Relaxed structures from a DFT study of an O vacancy near the interface of amorphous Al2O3 on amorphous In3GaZn2O8

They can include metastable forms and reference structures, such as a clean host or a free molecule. Learned potentials proposed many of the starting structures, and made any amorphous part.

A periodic cell (Al52Ga10In30O157Zn20, charge +2), relaxed in r2SCAN:
269
Lattice="11 0 0 0 11 0 0 0 26.1985" pbc="T T T"
O 0.344 10.174 0.132
In 8.24 3.511 0.261
O 7.467 9.46 0.292
In 2.54 3.752 0.602
Zn 3.539 0.363 0.712
O 5.515 7.151 0.695
Zn 6.81 0.211 0.834
O 9.192 5.168 0.968
Ga 5.711 5.248 1.059
In 3.403 7.438 1.091
O 1.303 7.875 1.143
In 9.344 9.199 1.126
O 5.932 3.18 1.15
In 10.925 6.28 1.219
Zn 10.864 2.367 1.433
O 3.826 5.224 1.482
O 3.325 9.676 1.614
O 9.028 2.265 1.706
Zn 1.377 9.812 1.901
O 3.409 1.943 1.97
O 1.211 3.472 2.383
O 9.361 7.529 2.428
O 5.811 0.095 2.548
O 0.786 0.749 2.454
O 8.831 10.556 2.639
Zn 8.492 5.634 2.691
In 5.377 2.184 2.845
O 6.53 5.607 2.782
Ga 2.023 1.929 3.187
O 0.492 6.284 3.299
O 3.715 7.385 3.267
In 4.524 9.43 3.31
Ga 10.359 0.067 3.528
Zn 4.149 5.261 3.478
Zn 8.839 2.682 3.555
O 0.266 9.435 3.587
O 7.146 1.915 4.011
O 9.428 4.452 4.032
Ga 10.336 7.695 4.051
O 6.307 8.816 4.14
In 7.346 10.647 4.242
O 4.771 3.585 4.302
In 0.613 4.387 4.277
Zn 2.105 7.038 4.267
O 10.024 1.462 4.62
In 6.67 6.835 4.587
O 3.283 10.387 4.694
O 2.612 5.224 4.766
O 1.833 2.449 4.914
O 8.8 7.188 5.136
Zn 1.567 9.579 5.183
O 0.705 7.785 5.459
In 6.354 2.773 5.735
O 7.001 4.965 5.692
O 8.941 10.061 5.704
Zn 4.306 0.296 6.043
O 6.343 0.34 6.012
In 3.212 3.799 6.099
In 9.069 4.942 6.123
O 5.201 6.833 6.148
O 0.166 4.803 6.29
In 9.304 0.969 6.55
Zn 1.31 1.481 6.593
O 4.5 2.186 6.566
O 8.201 2.872 6.779
O 1.172 10.543 6.786
Zn 0.573 6.526 7.043
In 8.842 8.408 7.032
Zn 5.94 5.354 7.274
In 4.817 8.24 7.48
O 10.735 1.927 7.566
O 2.184 2.861 7.704
O 9.51 6.472 7.659
O 4.368 10.235 7.741
O 1.845 7.686 7.941
O 4.291 4.666 8.04
O 6.981 8.66 8.062
In 6.474 10.859 8.107
Ga 1.049 9.382 8.179
O 8.447 0.446 8.415
In 4.03 2.555 8.695
O 10.24 9.072 8.719
O 6.031 1.816 8.851
In 7.872 2.83 8.892
O 6.932 4.868 8.913
In 0.459 3.057 9.106
Zn 8.729 5.657 9.268
O 4.563 8.039 9.528
O 9.539 3.908 9.675
Zn 2.312 7.388 9.797
O 1.82 9.678 9.84
O 3.281 1.1 9.999
In 3.945 10.121 9.972
In 4.96 5.181 10.083
In 9.325 0.113 10.241
O 6.106 10.381 10.239
Ga 10.251 8.054 10.336
In 6.678 8.315 10.314
O 10.873 1.42 10.434
O 1.919 3.729 10.39
O 8.566 7.239 10.431
Zn 1.496 0.456 10.662
O 4.699 3.228 10.706
O 0.577 6.881 10.675
O 8 1.711 10.844
Zn 6.011 1.61 10.918
O 3.268 6.255 11.037
O 6.098 6.419 11.296
O 9.907 9.52 11.499
Ga 3.071 2.715 11.574
In 9.319 2.918 11.874
In 1.497 5.276 11.877
O 3.742 9.532 12.05
Zn 7.975 6.287 12.16
O 2.125 1.274 12.324
In 4.505 7.446 12.3
O 10.897 4.012 12.442
O 6.289 8.663 12.531
O 8.005 4.452 12.588
O 5.292 1.279 12.683
Zn 5.457 10.395 12.846
O 2.949 4.039 12.857
O 10.028 1.366 13.289
Ga 9.935 8.965 13.293
O 8.693 7.577 13.449
Ga 0.854 1.426 13.608
O 0.62 8.345 13.717
In 2.44 9.447 13.655
O 3.421 7.522 13.997
O 0.972 5.633 14.065
Ga 5.881 2.093 14.198
O 5.704 3.931 14.241
Al 10.979 4.217 14.176
Al 7.562 4.199 14.284
Zn 3.857 4.495 14.381
O 7.701 2.394 14.472
In 7.133 8.49 14.541
O 1.288 10.923 14.574
O 6.299 10.401 14.657
O 0.911 2.851 14.758
O 9.386 9.911 14.802
O 9.442 4.498 15.008
Al 0.746 7.077 14.958
In 9.148 1.07 15.219
O 7.287 5.712 15.33
O 3.054 9.381 15.715
O 10.192 7.246 15.842
O 5.224 1.571 15.902
O 4.037 5.767 15.903
Al 3.638 7.635 15.854
O 5.615 7.679 15.903
Al 8.966 5.957 15.957
O 1.915 6.903 16.235
Al 6.114 0.056 16.263
O 2.981 3.526 16.287
Al 9.744 8.951 16.298
Al 1.801 10.512 16.27
Al 5.767 5.844 16.366
Al 1.203 2.638 16.525
O 8.06 8.461 16.602
O 10.361 2.055 16.72
Al 2.355 5.196 16.683
O 7.794 0.389 16.775
O 2.03 1.132 16.876
Al 4.515 2.865 16.941
O 0.256 9.716 16.933
O 0.607 4.32 17.049
O 5.72 4.175 17.208
Al 9.748 3.574 17.427
O 5.473 9.852 17.38
O 8.861 5.154 17.528
Al 6.515 8.283 17.465
O 8.011 2.877 17.841
O 6.598 6.415 17.949
O 3.849 7.759 17.85
Al 7.239 4.452 18.114
O 2.556 10.249 18.215
Al 7.88 1.217 18.334
Al 4.064 9.415 18.332
O 4.167 2.019 18.429
O 2.514 5.313 18.439
Al 2.499 1.129 18.701
Al 0.796 9.623 18.671
O 1.388 2.581 18.791
Al 2.675 6.979 18.914
Al 1.074 4.387 19.075
O 6.435 0.611 19.182
O 10.151 3.505 19.229
O 1.287 8.003 19.159
O 6.796 8.572 19.228
O 10.115 9.101 19.281
O 9.286 0.886 19.37
Al 10.846 1.859 19.533
O 10.998 5.755 19.495
O 0.756 0.22 19.556
Al 7.179 6.843 19.668
Al 5.017 1.554 19.933
O 7.462 4.75 19.877
Al 10.627 7.451 19.921
Al 9.392 5.058 20.011
O 8.88 6.829 20.054
O 4.499 9.393 20.132
Al 6.345 10.017 20.28
Al 9.43 10.359 20.265
O 3.311 0.894 20.396
O 3.394 6.816 20.515
O 5.888 6.428 20.84
O 5.829 2.875 20.922
O 1.812 4.324 20.875
O 7.928 10.211 21.09
O 0.394 1.926 21.278
Al 6.066 4.684 21.273
Al 4.775 7.797 21.256
O 5.516 0.388 21.409
Al 0.91 0.211 21.452
Al 3.745 10.495 21.485
Al 2.908 5.522 21.594
O 0.108 7.447 21.641
O 2.033 9.844 21.553
O 9.727 4.704 21.742
O 10.371 10.419 21.736
O 6.114 8.781 21.966
Al 1.349 3.117 22.072
Al 6.363 1.751 22.237
O 4.327 4.62 22.187
Al 1.67 8.172 22.378
Al 0.124 5.788 22.561
O 3.599 8.293 22.57
Al 7.52 9.499 22.644
O 8.061 2.155 22.682
O 7.105 4.804 22.802
O 1.9 6.341 22.779
Al 8.654 3.882 22.88
O 2.755 2.432 22.959
O 0.677 4.094 23.32
O 3.917 10.909 23.325
O 0.976 0.449 23.441
Al 10.404 9.977 23.414
Al 4.091 3.452 23.498
O 8.95 8.846 23.468
O 6.987 10.951 23.648
O 5.522 2.401 23.679
Al 2.611 0.916 23.872
O 0.706 8.824 23.855
O 10.166 5.993 24.043
O 4.966 6.401 24.137
Al 8.276 1.186 24.202
Al 6.517 5.723 24.223
Al 4.077 7.857 24.192
Al 5.336 10.723 24.365
O 9.742 0.281 24.523
O 9.219 3.579 24.534
Al 9.252 7.383 24.477
O 5.313 9.033 24.841
Al 10.917 4.128 24.89
O 7.539 7.063 24.863
Al 0.439 0.723 25.269
O 3.961 3.414 25.292
O 2.753 8.019 25.325
O 2.274 0.856 25.564
O 7.388 1.751 25.628
Al 5.627 2.581 25.584
O 6.514 4.578 25.576
Al 0.996 8.53 25.609
O 0.251 2.451 25.74
O 5.143 0.736 25.827
Al 6.489 8.157 25.843
O 10.196 7.873 25.893
O 0.964 4.973 26.101

A periodic cell (Al52Ga10In30O157Zn20, charge +2), relaxed in r2SCAN:
269
Lattice="11 0 0 0 11 0 0 0 26.1985" pbc="T T T"
O 0.341 10.181 0.132
In 8.236 3.529 0.268
O 7.462 9.475 0.291
In 2.538 3.774 0.604
Zn 3.538 0.378 0.711
O 5.513 7.163 0.694
Zn 6.807 0.228 0.832
O 9.155 5.198 0.992
Ga 5.708 5.263 1.066
In 3.399 7.448 1.088
O 1.296 7.88 1.144
In 9.334 9.209 1.131
O 5.932 3.198 1.157
In 10.902 6.292 1.226
Zn 10.86 2.367 1.431
O 3.821 5.24 1.485
O 3.321 9.689 1.611
O 9.025 2.286 1.713
Zn 1.373 9.822 1.894
O 3.411 1.96 1.968
O 1.203 3.483 2.38
O 9.354 7.547 2.442
O 5.812 0.118 2.546
O 0.786 0.755 2.458
O 8.835 10.575 2.639
Zn 8.457 5.661 2.719
O 6.492 5.632 2.813
In 5.379 2.2 2.853
Ga 2.023 1.943 3.176
O 0.483 6.301 3.308
O 3.716 7.404 3.265
In 4.537 9.442 3.296
Ga 10.357 0.077 3.539
Zn 4.183 5.292 3.485
Zn 8.838 2.697 3.563
O 0.267 9.443 3.595
O 7.144 1.932 4.028
O 9.419 4.471 4.044
Ga 10.331 7.71 4.064
O 6.34 8.819 4.067
Zn 2.1 7.046 4.242
In 7.352 10.655 4.245
O 4.78 3.605 4.308
In 0.616 4.397 4.272
O 10.028 1.478 4.624
In 6.65 6.878 4.646
O 3.309 10.365 4.708
O 2.626 5.244 4.765
O 1.843 2.462 4.904
O 8.813 7.201 5.16
Zn 1.571 9.601 5.16
O 0.722 7.8 5.476
In 6.351 2.819 5.739
O 6.995 5.025 5.732
O 8.966 10.067 5.696
O 6.355 0.323 6.016
Zn 4.33 0.286 6.059
In 3.215 3.809 6.097
In 9.082 4.948 6.137
O 5.183 6.918 6.218
O 0.194 4.805 6.284
In 9.284 0.977 6.551
Zn 1.312 1.499 6.571
O 4.506 2.192 6.553
O 8.197 2.894 6.773
O 1.224 10.556 6.78
Zn 0.596 6.539 7.029
In 8.882 8.404 7.045
Zn 5.941 5.449 7.32
O 10.737 1.936 7.537
In 4.198 8.13 7.462
O 2.192 2.859 7.7
O 9.576 6.452 7.675
O 4.334 10.192 7.734
O 2.028 7.724 7.89
O 4.287 4.684 8.038
O 7.126 8.666 8.147
In 6.479 10.743 8.079
Ga 1.093 9.412 8.172
O 8.438 0.462 8.424
In 4.041 2.542 8.68
O 10.326 9.015 8.677
O 6.015 1.744 8.838
In 7.843 2.795 8.886
O 6.937 4.848 8.917
In 0.457 3.025 9.106
Zn 8.745 5.622 9.267
O 4.518 8.036 9.523
O 9.528 3.862 9.677
O 1.856 9.637 9.844
Zn 2.334 7.487 9.907
O 3.262 1.097 9.997
In 3.988 10.142 9.982
In 4.948 5.168 10.09
In 6.676 8.27 10.235
In 9.285 0.115 10.268
Ga 10.257 8.034 10.315
O 6.12 10.356 10.25
O 10.878 1.373 10.407
O 1.914 3.705 10.389
O 8.596 7.198 10.433
O 0.605 6.874 10.635
Zn 1.494 0.42 10.671
O 4.7 3.209 10.69
Zn 6.001 1.579 10.902
O 7.983 1.709 10.863
O 3.278 6.242 11.071
O 6.104 6.421 11.266
O 9.915 9.505 11.476
Ga 3.072 2.682 11.562
In 9.3 2.934 11.873
In 1.511 5.253 11.868
O 3.75 9.528 12.048
Zn 7.979 6.297 12.155
O 2.121 1.246 12.325
In 4.529 7.447 12.31
O 10.887 4.02 12.431
O 6.307 8.644 12.53
O 7.99 4.461 12.585
O 5.286 1.266 12.675
Zn 5.485 10.382 12.833
O 2.949 4 12.853
O 10.022 1.366 13.273
Ga 9.941 8.959 13.282
O 8.706 7.571 13.452
Ga 0.847 1.419 13.603
O 0.631 8.344 13.698
In 2.451 9.458 13.656
O 3.428 7.531 13.998
O 0.984 5.628 14.055
Ga 5.878 2.089 14.185
O 5.698 3.928 14.235
Al 10.978 4.22 14.166
Al 7.554 4.202 14.28
Zn 3.847 4.481 14.379
O 7.698 2.396 14.462
In 7.139 8.487 14.537
O 1.281 10.921 14.577
O 0.905 2.85 14.748
O 6.311 10.403 14.652
O 9.394 9.911 14.791
Al 0.753 7.077 14.943
O 9.441 4.503 14.996
In 9.145 1.071 15.21
O 7.284 5.714 15.325
O 3.057 9.388 15.717
O 10.2 7.247 15.83
O 5.224 1.572 15.894
O 4.037 5.769 15.896
Al 8.967 5.962 15.947
Al 3.64 7.639 15.851
O 5.617 7.683 15.903
O 1.916 6.907 16.228
Al 6.117 0.059 16.256
O 2.981 3.529 16.278
Al 9.75 8.951 16.288
Al 1.8 10.516 16.271
Al 5.765 5.848 16.363
Al 1.199 2.642 16.515
O 8.066 8.46 16.597
O 10.358 2.06 16.711
Al 2.355 5.2 16.678
O 7.796 0.393 16.771
O 2.027 1.137 16.874
Al 4.517 2.868 16.934
O 0.256 9.719 16.933
O 0.608 4.322 17.042
O 5.72 4.178 17.204
Al 9.747 3.578 17.422
O 5.475 9.857 17.375
O 8.861 5.158 17.518
Al 6.52 8.287 17.461
O 8.011 2.883 17.838
O 3.848 7.764 17.848
O 6.598 6.419 17.947
Al 7.24 4.459 18.11
O 2.556 10.256 18.214
Al 7.88 1.222 18.33
Al 4.065 9.421 18.326
O 4.168 2.025 18.424
O 2.513 5.318 18.434
Al 2.498 1.136 18.699
Al 0.794 9.629 18.671
O 1.387 2.587 18.793
Al 2.674 6.984 18.911
Al 1.074 4.392 19.073
O 6.435 0.618 19.179
O 10.15 3.511 19.225
O 1.286 8.008 19.156
O 6.798 8.578 19.225
O 10.115 9.107 19.283
O 9.285 0.893 19.367
Al 10.845 1.865 19.532
O 10.998 5.76 19.493
O 0.755 0.226 19.556
Al 7.179 6.849 19.666
Al 5.017 1.561 19.93
O 7.462 4.756 19.874
Al 10.626 7.457 19.918
Al 9.392 5.063 20.011
O 8.88 6.834 20.052
O 4.499 9.4 20.128
Al 6.344 10.023 20.276
Al 9.428 10.366 20.263
O 3.311 0.902 20.393
O 3.392 6.822 20.513
O 5.887 6.436 20.838
O 5.828 2.883 20.921
O 1.81 4.332 20.875
O 7.926 10.219 21.088
O 0.391 1.933 21.278
Al 6.064 4.692 21.272
Al 4.774 7.805 21.254
O 5.516 0.396 21.407
Al 0.907 0.218 21.451
Al 3.744 10.504 21.483
Al 2.906 5.531 21.594
O 0.107 7.455 21.638
O 2.031 9.853 21.553
O 9.726 4.711 21.742
O 10.368 10.427 21.735
O 6.112 8.789 21.965
Al 1.346 3.126 22.071
Al 6.361 1.76 22.238
O 4.325 4.628 22.187
Al 1.667 8.181 22.377
Al 0.121 5.799 22.561
O 3.596 8.302 22.568
Al 7.515 9.51 22.643
O 8.058 2.167 22.687
O 7.102 4.816 22.802
O 1.898 6.349 22.779
Al 8.652 3.895 22.884
O 2.751 2.44 22.959
O 0.676 4.103 23.322
O 3.915 10.919 23.323
O 0.972 0.455 23.44
Al 10.399 9.986 23.414
Al 4.087 3.46 23.498
O 8.944 8.858 23.468
O 6.983 10.963 23.648
O 5.519 2.412 23.679
Al 2.608 0.924 23.87
O 0.7 8.83 23.855
O 10.162 6.008 24.041
O 4.961 6.413 24.136
Al 8.273 1.197 24.206
Al 6.511 5.734 24.223
Al 4.073 7.87 24.191
Al 5.332 10.736 24.366
O 9.738 0.291 24.523
O 9.215 3.595 24.54
Al 9.246 7.395 24.477
O 5.308 9.046 24.842
Al 10.917 4.13 24.89
O 7.534 7.074 24.863
Al 0.436 0.728 25.267
O 3.956 3.427 25.293
O 2.747 8.028 25.325
O 2.271 0.862 25.563
O 7.387 1.766 25.632
Al 5.625 2.6 25.585
O 6.506 4.587 25.575
Al 0.989 8.535 25.61
O 0.247 2.455 25.739
O 5.141 0.752 25.826
Al 6.485 8.17 25.842
O 10.186 7.883 25.898
O 0.945 4.981 26.11

A periodic cell (Al52Ga10In30O157Zn20), relaxed in r2SCAN:
269
Lattice="11 0 0 0 11 0 0 0 26.1985" pbc="T T T"
O 0.339 10.093 0.206
O 7.531 9.492 0.293
In 8.244 3.548 0.41
Zn 3.574 0.387 0.725
In 2.549 3.752 0.692
O 5.52 7.207 0.666
Zn 6.929 0.278 0.758
O 9.203 5.218 1.034
O 5.973 3.22 1.15
Ga 5.732 5.313 1.058
In 3.418 7.452 1.116
In 9.405 9.126 1.119
O 1.289 7.754 1.162
O 3.852 5.248 1.468
In 0.084 6.034 1.457
O 3.278 9.696 1.628
O 9.154 2.23 1.696
Zn 0.036 2.329 1.659
O 3.326 2.005 1.956
Zn 1.343 9.722 1.985
O 1.037 3.904 2.279
O 5.874 0.117 2.423
O 9.487 7.5 2.444
O 0.868 0.736 2.613
O 8.942 10.506 2.65
In 5.375 2.154 2.793
O 6.51 5.654 2.78
Zn 8.466 5.743 2.763
O 3.905 7.396 3.221
In 4.494 9.541 3.303
Ga 2.363 1.453 3.493
Zn 8.915 2.697 3.534
Zn 4.178 5.202 3.452
O 0.626 6.465 3.618
O 0.363 9.387 3.716
Ga 10.388 10.992 3.697
O 7.186 1.961 3.941
O 9.455 4.487 4.016
Ga 10.284 7.713 4.146
O 4.748 3.514 4.23
O 6.225 8.936 4.191
In 7.35 10.711 4.165
O 3.482 0.162 4.299
In 0.682 4.404 4.317
Zn 2.397 7.155 4.467
O 10.084 1.515 4.644
In 6.462 6.902 4.61
O 2.708 5.273 4.814
O 1.829 2.515 4.898
O 8.581 7.105 5.019
Zn 1.539 9.177 5.395
O 8.954 10.165 5.546
In 6.353 2.848 5.657
O 6.869 4.973 5.705
O 10.891 8.048 5.939
Zn 4.351 0.436 6.016
O 6.393 0.47 5.978
In 8.979 4.979 6.06
In 3.176 3.839 6.169
O 5.14 6.918 6.239
O 0.13 4.765 6.317
In 9.202 1.035 6.51
Zn 1.27 1.46 6.528
O 4.535 2.308 6.599
O 1.33 10.506 6.749
O 8.194 2.936 6.771
In 8.938 8.395 6.85
Zn 0.392 6.49 7.099
In 3.771 8.199 7.058
Zn 5.86 5.479 7.319
O 10.745 1.673 7.643
O 4.315 10.232 7.565
O 2.131 2.81 7.71
O 9.384 6.388 7.663
O 1.721 7.687 7.945
O 7.191 8.703 7.931
O 4.182 4.679 8.049
In 6.43 10.715 7.996
Ga 0.919 9.444 8.179
O 8.339 0.534 8.383
In 3.994 2.512 8.692
O 10.165 9.163 8.785
O 5.939 1.68 8.914
In 7.759 2.757 8.868
O 6.828 4.811 8.918
In 0.397 2.979 9.086
O 4.351 7.972 9.169
Zn 8.652 5.567 9.258
O 9.464 3.814 9.671
Zn 2.252 7.491 9.847
In 6.541 8.104 9.836
O 1.79 9.651 9.812
In 3.936 10.061 9.823
O 3.251 1.036 9.968
In 4.793 5.198 10.035
O 6.055 10.141 10.149
In 9.292 0.071 10.15
Ga 10.141 8.047 10.338
O 1.83 3.74 10.382
O 8.492 7.183 10.391
O 10.842 1.368 10.472
Zn 1.494 0.431 10.659
O 4.616 3.238 10.706
O 0.504 6.904 10.663
Zn 5.944 1.625 10.918
O 7.946 1.659 10.868
O 3.192 6.301 11.063
O 6 6.485 11.139
O 9.842 9.511 11.511
Ga 2.99 2.764 11.567
In 9.254 2.918 11.846
In 1.411 5.306 11.855
O 3.715 9.515 11.977
Zn 7.863 6.38 12.134
O 2.11 1.299 12.315
In 4.483 7.467 12.299
O 10.838 4.001 12.439
O 7.966 4.521 12.592
O 5.3 1.217 12.676
O 6.227 8.561 12.698
O 2.893 4.09 12.848
Zn 5.504 10.333 12.774
O 10.011 1.394 13.309
Ga 9.91 8.96 13.29
O 8.691 7.56 13.489
Ga 0.833 1.446 13.593
In 2.45 9.471 13.63
O 0.613 8.386 13.728
O 0.897 5.663 14.032
O 3.385 7.537 14.002
Ga 5.882 2.04 14.192
O 5.667 3.889 14.223
Al 10.945 4.222 14.167
Al 7.512 4.208 14.271
Zn 3.835 4.485 14.373
O 7.689 2.408 14.462
In 7.129 8.524 14.58
O 1.312 10.956 14.565
O 0.922 2.879 14.74
O 6.339 10.475 14.664
O 9.387 9.918 14.813
Al 0.739 7.1 14.946
O 9.434 4.484 15.059
In 9.134 1.077 15.214
O 7.262 5.702 15.343
O 3.059 9.403 15.713
Al 3.627 7.653 15.846
O 5.228 1.584 15.923
O 4.032 5.782 15.894
Al 8.95 5.981 15.948
O 10.193 7.261 15.855
O 5.605 7.697 15.936
O 1.908 6.911 16.223
Al 6.129 0.077 16.284
O 2.991 3.543 16.282
Al 9.751 8.966 16.306
Al 1.811 10.539 16.259
Al 5.752 5.87 16.383
Al 1.212 2.657 16.503
O 8.064 8.471 16.624
O 10.374 2.073 16.699
Al 2.357 5.213 16.686
O 7.812 0.407 16.792
O 2.044 1.157 16.876
Al 4.523 2.885 16.948
O 0.27 9.74 16.929
O 0.627 4.339 17.026
O 5.715 4.2 17.216
Al 9.755 3.608 17.369
O 5.478 9.868 17.391
O 8.865 5.193 17.538
Al 6.514 8.295 17.485
O 8.017 2.912 17.815
O 3.836 7.775 17.863
O 6.591 6.433 17.963
Al 7.24 4.483 18.112
O 2.569 10.283 18.221
Al 7.891 1.257 18.337
Al 4.065 9.43 18.34
O 2.523 5.331 18.444
O 4.184 2.061 18.451
Al 2.52 1.164 18.708
Al 0.808 9.655 18.669
O 1.407 2.608 18.797
Al 2.677 6.994 18.941
Al 1.074 4.408 19.071
O 6.441 0.65 19.164
O 10.173 3.532 19.172
O 1.297 8.037 19.16
O 6.79 8.586 19.244
O 10.12 9.134 19.269
O 9.298 0.924 19.366
O 0.009 5.797 19.44
Al 10.857 1.891 19.526
O 0.759 0.245 19.555
Al 7.177 6.854 19.689
O 7.464 4.785 19.87
Al 9.403 5.08 19.944
Al 10.629 7.481 19.905
Al 5.046 1.602 19.968
O 8.889 6.853 20.034
O 4.497 9.415 20.138
Al 6.343 10.05 20.279
Al 9.441 10.393 20.26
O 3.314 0.939 20.404
O 3.386 6.833 20.548
O 1.794 4.36 20.9
O 5.891 6.449 20.87
O 5.871 2.895 20.971
O 7.931 10.257 21.068
O 0.401 1.948 21.271
Al 6.097 4.696 21.32
Al 4.781 7.823 21.294
O 5.531 0.426 21.385
Al 0.914 0.232 21.457
O 2.045 9.868 21.549
Al 3.758 10.542 21.474
O 9.805 4.681 21.629
Al 2.896 5.548 21.64
O 0.108 7.479 21.623
O 10.372 10.443 21.736
O 6.117 8.841 21.978
Al 1.32 3.148 22.09
O 4.318 4.638 22.216
Al 6.462 1.741 22.308
Al 1.659 8.198 22.393
Al 0.062 5.807 22.527
O 3.582 8.299 22.595
O 8.126 2.342 22.694
Al 7.507 9.623 22.655
O 7.14 4.906 22.834
O 1.837 6.344 22.808
O 2.72 2.47 23.005
Al 8.784 4.153 22.982
O 3.938 10.955 23.291
O 0.972 0.459 23.425
O 0.593 4.088 23.351
Al 10.398 10.03 23.431
Al 4.09 3.464 23.529
O 8.921 8.938 23.477
O 6.978 0.124 23.569
O 5.539 2.451 23.691
O 9.752 5.931 23.762
Al 2.605 0.908 23.86
O 0.695 8.843 23.863
O 4.941 6.45 24.133
Al 6.5 5.795 24.245
Al 4.082 7.924 24.226
Al 8.516 1.554 24.259
Al 5.364 10.821 24.343
Al 9.182 7.42 24.431
O 9.788 0.353 24.567
O 9.307 3.396 24.607
O 5.325 9.123 24.837
O 7.489 7.151 24.865
Al 0.044 3.862 24.99
O 3.962 3.426 25.322
Al 0.491 0.626 25.356
O 2.749 8.043 25.351
O 2.31 0.679 25.537
O 7.425 1.824 25.647
Al 5.653 2.63 25.587
O 6.553 4.638 25.587
Al 0.963 8.435 25.629
O 5.163 0.796 25.822
O 10.203 7.807 25.807
O 0.403 2.339 25.881
Al 6.49 8.245 25.854
O 0.988 4.966 26.002
